Relaxed point defects in ZnS2 (P-421m)

Each is one defect in a periodic cell, named by the atoms that it adds and removes. Nearby atoms may have rearranged, and its site needn't be the most stable one. Unless it was free, the lattice is the bulk crystal's, which may come from another functional.

One Zn vacancy (S48Zn23), relaxed in r2SCAN:
71
Lattice="10.2068 0 0 0 10.2068 0 10.2068 10.2068 14.783" pbc="T T T"
Zn 5.103 5.103 0
Zn 2.577 2.536 0.094
Zn 7.63 7.671 0.094
Zn 5.103 10.207 0.121
S 9.602 1.664 0.856
S 0.605 8.543 0.856
S 10.839 3.287 1.194
S 9.574 6.92 1.194
S 5.909 3.321 1.267
S 4.297 6.886 1.267
S 4.413 1.857 1.359
S 5.794 8.35 1.359
S 3.278 4.36 3.63
S 8.414 4.366 3.632
S 6.929 5.847 3.63
S 12 5.841 3.632
S 3.269 9.47 3.609
S 8.416 9.455 3.627
S 6.938 10.944 3.609
S 11.998 10.959 3.627
Zn 5.103 5.103 4.889
Zn 10.207 5.103 4.933
Zn 7.661 7.659 4.913
Zn 12.753 7.659 4.898
Zn 5.103 10.207 4.862
Zn 10.207 10.207 4.915
Zn 7.661 12.754 4.898
Zn 12.753 12.755 4.913
S 4.361 6.914 6.165
S 9.465 6.917 6.201
S 5.836 8.404 6.162
S 10.952 8.396 6.191
S 4.371 12.01 6.162
S 9.461 12.017 6.191
S 5.846 13.5 6.165
S 10.948 13.497 6.201
S 8.396 9.461 8.592
S 13.497 9.465 8.582
S 6.917 10.948 8.582
S 12.017 10.952 8.592
S 8.404 14.577 8.621
S 13.5 14.568 8.618
S 12.01 16.043 8.621
S 6.914 16.053 8.618
Zn 15.31 10.207 9.85
Zn 7.659 7.661 9.884
Zn 12.755 7.661 9.87
Zn 10.207 10.207 9.868
Zn 7.659 12.753 9.87
Zn 12.754 12.753 9.884
Zn 10.207 15.31 9.921
Zn 15.31 15.31 9.894
S 10.959 8.416 11.156
S 16.048 8.414 11.151
S 9.455 11.998 11.156
S 14.573 12 11.151
S 10.944 13.476 11.174
S 16.054 13.485 11.153
S 9.47 17.144 11.174
S 14.567 17.136 11.153
S 18.557 14.62 13.424
S 12.064 16.001 13.424
S 13.528 14.504 13.516
S 17.093 16.116 13.516
S 13.493 9.574 13.589
S 17.127 10.839 13.589
S 11.87 10.812 13.927
S 18.75 19.809 13.927
Zn 17.877 12.784 14.689
Zn 10.207 15.31 14.662
Zn 12.743 17.837 14.689
